Relaxed surfaces of LaN3Zr2 (P-3m1)

Miller indices refer to the conventional cell with roughly a = 3.4 Å, c = 8.2 Å. A slab's termination, or an adsorbate's site, needn't be the most stable one. Unless it was free, the lattice is the bulk crystal's, which may come from another functional.

A (01-12) slab (5 La, 15 N and 10 Zr atoms), relaxed in r2SCAN:
30
Lattice="3.3234 0 0 0 10.3524 0 0 0 25.6321" pbc="T T F"
N 1.662 2.086 7.883
La 0 10.277 7.967
Zr 0 3.482 8.118
N 1.662 5.191 8.135
N 1.662 8.249 8.166
Zr 0 6.788 8.276
N 0 3.59 10.222
La 1.662 1.543 10.426
Zr 1.662 5.093 10.438
N 0 6.761 10.416
Zr 1.662 8.471 10.457
N 0 9.919 10.567
N 1.662 5.25 12.632
La 0 3.201 12.816
Zr 0 6.737 12.781
N 1.662 8.377 12.816
Zr 0 10.017 12.851
N 1.662 1.152 13
N 0 6.834 15.065
Zr 1.662 1.309 15.194
La 1.662 4.858 15.206
Zr 1.662 8.283 15.175
N 0 9.993 15.216
N 0 2.812 15.411
Zr 0 9.966 17.356
N 1.662 1.21 17.497
Zr 0 2.919 17.514
N 1.662 8.505 17.466
N 1.662 4.316 17.749
La 0 6.477 17.665

A (0001) slab (4 La, 12 N and 8 Zr atoms), relaxed in r2SCAN:
24
Lattice="3.3234 0 0 0 5.7563 0 0 0 32.849" pbc="T T F"
La 0 0.193 8.092
N 1.662 4.895 9.549
N 0 1.846 9.715
Zr 0 3.83 10.687
Zr 1.662 1.021 10.85
N 1.662 2.907 12.115
N 0 5.729 12.126
Zr 0 1.922 13.493
Zr 1.662 4.78 13.465
N 1.662 0.965 14.617
N 0 3.841 14.614
La 0 0 16.422
La 1.662 2.878 16.427
N 0 1.913 18.232
N 1.662 4.793 18.235
Zr 1.662 0.956 19.356
Zr 0 3.854 19.384
N 1.662 2.905 20.723
N 0 5.727 20.734
Zr 0 1.857 21.999
Zr 1.662 4.805 22.162
N 1.662 1.032 23.134
N 0 3.74 23.3
La 1.662 2.685 24.757

A (01-13) slab (12 La, 36 N and 24 Zr atoms), relaxed in r2SCAN:
72
Lattice="6.6468 0 0 -1.6617 12.1897 0 0 0 27.8297" pbc="T T F"
La 4.976 11.634 7.741
N -0.099 10.103 8.462
N 3.42 10.101 8.454
Zr 1.661 8.81 8.778
Zr 4.987 8.598 8.854
N 0.025 7.154 8.957
N 3.302 7.158 8.97
N 0.002 4.081 9.312
N 3.319 4.082 9.287
Zr 1.658 5.53 9.258
Zr 4.986 5.459 9.278
La 1.668 2.079 9.709
La 4.97 2.059 9.722
N 0.003 0.061 10.237
N 3.324 0.089 10.458
Zr 3.291 10.84 10.585
Zr 0.041 10.851 10.567
N 1.662 9.145 10.884
N 4.984 9.125 10.907
Zr 0.011 7.507 11.25
N 1.661 5.989 11.309
N 4.984 5.982 11.323
Zr 3.309 7.501 11.253
La -0.001 4.014 11.9
La 3.324 4.017 11.891
N 1.661 2.098 12.433
N 4.984 2.095 12.429
Zr 0 0.619 12.529
Zr 3.323 0.653 12.607
N -0.013 11.201 12.899
N 3.335 11.208 12.899
Zr 1.657 9.595 13.178
Zr 4.991 9.581 13.209
N 0 8.101 13.366
N 3.327 8.105 13.358
La 1.662 6.113 13.916
La 4.985 6.119 13.913
N 0 4.131 14.463
N 3.32 4.127 14.472
Zr 1.656 2.651 14.621
Zr 4.99 2.637 14.652
N 0.013 1.031 14.93
N 3.312 1.024 14.93
Zr 3.324 11.579 15.223
Zr 0 11.613 15.3
N 1.662 10.137 15.401
N 4.985 10.134 15.397
La 0.001 8.218 15.93
La 3.323 8.215 15.939
N 4.986 6.243 16.521
N 1.663 6.25 16.507
Zr -0.011 4.725 16.58
Zr 3.338 4.731 16.576
N 1.662 3.107 16.923
N 4.984 3.087 16.946
Zr 3.356 1.392 17.245
Zr -0.041 1.381 17.262
N 3.323 12.143 17.372
N -0.003 12.171 17.592
La 1.677 10.173 18.108
La 4.978 10.153 18.121
N -0.002 8.151 18.518
N 3.328 8.15 18.543
Zr 4.988 6.702 18.572
Zr 1.661 6.773 18.552
N -0.025 5.078 18.873
N 3.344 5.074 18.859
Zr 1.66 3.634 18.976
Zr 4.986 3.422 19.051
N 0.099 2.129 19.368
N 3.227 2.131 19.376
La 1.671 0.598 20.088
